Relaxed structures: Cmc21 Ag2GeS3(010) on R-3m YOF(01-12)

1 cell of Ag2GeS3(010) on 3 of YOF(01-12), with [001] along [01-1-1]; the film is strained by +3.4% and −3.0% in the plane and +0.0% along its normal. The learned potential PET-MAD placed the film on the substrate, for up to three pairs of terminations. DFT then relaxed up to 6 Å on each side of the interface, with the rest of the substrate held and the rest of the film rigid, and the same atoms of each slab alone.

The interface (28 Ag, 36 F, 14 Ge, 36 O, 42 S and 36 Y atoms), relaxed in r2SCAN+rVV10:
192
Lattice="0 6.6469 0 -11.3581 0 0 0 0 56" pbc="T T F"
F -9.465 1.251 7.111
F -5.679 1.251 7.111
F -1.893 1.251 7.111
O -11.356 4.604 7.252
O -7.57 4.604 7.252
O -3.784 4.604 7.252
Y -11.355 2.542 7.998
Y -7.569 2.542 7.998
Y -3.783 2.542 7.998
Y -9.464 5.513 8.014
Y -5.678 5.513 8.014
Y -1.892 5.513 8.014
F -7.572 0.275 8.729
F -3.786 0.275 8.729
F 0 0.275 8.729
O -9.463 3.366 8.839
O -5.677 3.366 8.839
O -1.891 3.366 8.839
O -9.464 5.735 10.268
O -5.678 5.735 10.268
O -1.892 5.735 10.268
F -11.355 2.275 10.352
F -7.569 2.275 10.352
F -3.783 2.275 10.352
Y -9.465 3.607 11.055
Y -5.679 3.607 11.055
Y -1.893 3.607 11.055
Y -7.572 6.623 11.13
Y -3.786 6.623 11.13
Y 0 6.623 11.13
F -9.464 1.315 11.825
F -5.679 1.315 11.825
F -1.893 1.315 11.825
O -7.572 4.492 11.902
O -3.786 4.492 11.902
O 0 4.492 11.902
O -7.572 0.181 13.399
O -3.786 0.181 13.399
O 0 0.181 13.399
F -9.465 3.334 13.458
F -5.679 3.334 13.458
F -1.893 3.334 13.458
Y -7.572 4.681 14.146
Y -3.786 4.681 14.146
Y 0 4.681 14.146
Y -9.465 1.065 14.248
Y -5.679 1.065 14.248
Y -1.893 1.065 14.248
F -7.572 2.412 14.936
F -3.786 2.412 14.936
F 0 2.412 14.936
O -9.465 5.566 14.996
O -5.679 5.566 14.996
O -1.893 5.566 14.996
O -9.465 1.259 16.495
O -5.679 1.259 16.495
O -1.893 1.259 16.495
F -7.572 4.412 16.555
F -3.786 4.412 16.555
F 0 4.412 16.555
Y -9.465 5.76 17.243
Y -5.679 5.76 17.243
Y -1.893 5.76 17.243
Y -7.572 2.143 17.345
Y -3.786 2.143 17.345
Y 0 2.143 17.345
F -9.465 3.491 18.033
F -5.679 3.491 18.033
F -1.893 3.491 18.033
O -7.572 6.644 18.092
O -3.786 6.644 18.092
O 0 6.644 18.092
O -7.564 2.337 19.593
O -3.788 2.337 19.6
O -0.01 2.337 19.592
F -9.465 5.48 19.674
F -5.679 5.494 19.655
F -1.895 5.494 19.655
Y -7.569 0.192 20.335
Y -3.788 0.196 20.341
Y -0.005 0.192 20.333
Y -9.466 3.225 20.44
Y -5.674 3.216 20.467
Y -1.901 3.217 20.465
F -3.788 4.583 21.14
O -9.467 1.085 21.162
O -5.685 1.076 21.203
O -1.89 1.076 21.2
F -7.533 4.536 21.166
F -0.042 4.536 21.162
O -5.611 3.384 22.735
O -1.965 3.386 22.732
O -9.468 3.452 22.662
F -11.353 6.548 22.686
F -7.585 6.552 22.687
F -3.788 6.586 22.732
Y -9.467 1.249 23.382
Y -5.75 1.219 23.444
Y -1.827 1.217 23.437
Y -3.788 4.378 23.541
Y -11.351 4.287 23.556
Y -7.585 4.287 23.559
F -5.715 5.665 24.149
O -11.335 2.14 24.169
O -7.604 2.143 24.171
F -9.468 5.676 24.165
F -1.868 5.665 24.157
O -3.782 1.994 24.459
Ge -3.795 2.196 26.27
S -3.823 4.371 26.312
Ag -11.106 2.208 26.523
Ag -7.871 2.211 26.531
S -7.576 4.69 26.51
S -0.018 4.693 26.496
S -5.597 1.199 27.019
S -2.012 1.221 27.085
Ge -9.479 5.049 27.476
S -9.489 0.792 27.734
Ag -5.462 5.534 27.912
Ag -2.146 5.503 27.856
Ag -5.54 1.852 29.462
Ag -2.127 1.866 29.528
S -9.5 4.1 29.572
Ge -9.488 1.731 29.807
S -1.979 4.378 30.038
S -5.63 4.36 30.053
S -7.649 1.144 30.812
S -11.329 1.174 30.82
Ge -3.801 5.015 31.039
Ag -11.198 5.31 31.099
Ag -7.805 5.261 31.107
S -3.828 0.731 31.188
S -3.826 4.052 33.112
Ag -7.809 1.929 33.196
Ag -11.195 1.991 33.199
Ge -3.803 1.689 33.263
S -7.674 4.441 33.477
S -11.295 4.492 33.468
S -1.991 1.125 34.319
S -5.618 1.164 34.331
Ge -9.48 5.015 34.537
Ag -5.519 5.31 34.597
Ag -2.126 5.261 34.605
S -9.507 0.731 34.686
S -9.505 4.052 36.61
Ag -2.13 1.929 36.694
Ag -5.516 1.991 36.697
Ge -9.482 1.689 36.761
S -1.995 4.441 36.975
S -5.616 4.492 36.966
S -7.67 1.125 37.817
S -11.297 1.164 37.829
Ge -3.801 5.015 38.036
Ag -11.198 5.31 38.095
Ag -7.805 5.261 38.104
S -3.828 0.731 38.184
S -3.826 4.052 40.108
Ag -7.809 1.929 40.192
Ag -11.195 1.991 40.195
Ge -3.803 1.689 40.259
S -7.674 4.441 40.473
S -11.295 4.492 40.465
S -1.991 1.125 41.315
S -5.618 1.164 41.327
Ge -9.48 5.015 41.534
Ag -5.519 5.31 41.593
Ag -2.126 5.261 41.602
S -9.507 0.731 41.682
S -9.505 4.052 43.606
Ag -2.13 1.929 43.691
Ag -5.516 1.991 43.693
Ge -9.482 1.689 43.757
S -1.995 4.441 43.971
S -5.616 4.492 43.963
S -11.313 1.099 44.771
S -7.656 1.097 44.772
Ge -3.8 5.044 45.028
S -3.821 0.757 45.219
Ag -11.235 5.268 45.221
Ag -7.755 5.257 45.206
S -3.818 4.154 47.119
Ag -11.109 1.476 47.223
Ag -7.83 1.47 47.234
Ge -3.799 1.733 47.336
S -11.274 4.086 47.48
S -7.712 4.083 47.468
Ag -1.776 5.647 47.806
Ag -5.867 5.656 47.808
Ge -9.491 5.217 47.874
S -5.578 1.309 48.488
S -2.013 1.312 48.473
S -9.483 0.449 48.866

The strained slab of Cmc21 Ag2GeS3(010) alone (28 Ag, 14 Ge and 42 S atoms), relaxed in r2SCAN+rVV10:
84
Lattice="0 6.6469 0 -11.3581 0 0 0 0 36" pbc="T T F"
S -3.821 3.764 6.548
S -11.287 4.617 6.915
S -7.712 4.614 6.92
Ge -3.823 1.892 7.553
Ag -7.465 2.305 7.601
Ag -0.181 2.311 7.598
S -5.602 0.733 7.913
S -2.042 0.74 7.921
Ge -9.501 5.021 8.064
Ag -5.48 4.768 8.181
Ag -2.161 4.777 8.174
S -9.505 0.81 8.284
Ag -5.59 1.921 10.163
Ag -2.08 1.902 10.183
S -9.512 4.063 10.184
Ge -9.502 1.695 10.368
S -5.649 4.4 10.641
S -1.989 4.39 10.635
S -11.32 1.143 11.44
S -7.688 1.114 11.432
Ge -3.813 4.992 11.649
Ag -7.817 5.238 11.717
Ag -11.211 5.287 11.709
S -3.841 0.708 11.798
S -3.839 4.029 13.722
Ag -7.821 1.906 13.806
Ag -11.207 1.968 13.808
Ge -3.816 1.666 13.873
S -7.686 4.418 14.087
S -11.307 4.47 14.078
S -5.631 1.141 14.941
S -2.003 1.102 14.928
Ge -9.492 4.992 15.147
Ag -2.138 5.238 15.215
Ag -5.532 5.287 15.207
S -9.52 0.708 15.296
S -9.518 4.029 17.22
Ag -2.143 1.906 17.304
Ag -5.529 1.968 17.306
Ge -9.495 1.666 17.371
S -2.007 4.418 17.585
S -5.628 4.47 17.576
S -11.31 1.141 18.439
S -7.682 1.102 18.426
Ge -3.813 4.992 18.645
Ag -7.817 5.238 18.713
Ag -11.211 5.287 18.705
S -3.841 0.708 18.794
S -3.839 4.029 20.718
Ag -7.821 1.906 20.802
Ag -11.207 1.968 20.805
Ge -3.816 1.666 20.869
S -7.686 4.418 21.083
S -11.307 4.47 21.074
S -5.631 1.141 21.937
S -2.003 1.102 21.925
Ge -9.492 4.992 22.143
Ag -2.138 5.238 22.212
Ag -5.532 5.287 22.203
S -9.52 0.708 22.292
S -9.518 4.029 24.216
Ag -2.143 1.906 24.3
Ag -5.529 1.968 24.303
Ge -9.495 1.666 24.367
S -2.007 4.418 24.581
S -5.628 4.47 24.573
S -11.326 1.077 25.381
S -7.669 1.075 25.381
Ge -3.813 5.021 25.638
S -3.833 0.734 25.829
Ag -11.247 5.245 25.831
Ag -7.767 5.234 25.815
S -3.831 4.131 27.729
Ag -7.843 1.447 27.843
Ag -11.121 1.453 27.832
Ge -3.811 1.71 27.946
S -11.287 4.063 28.09
S -7.724 4.06 28.078
Ag -5.88 5.633 28.418
Ag -1.788 5.624 28.416
Ge -9.504 5.194 28.484
S -5.591 1.286 29.098
S -2.026 1.289 29.083
S -9.496 0.426 29.475
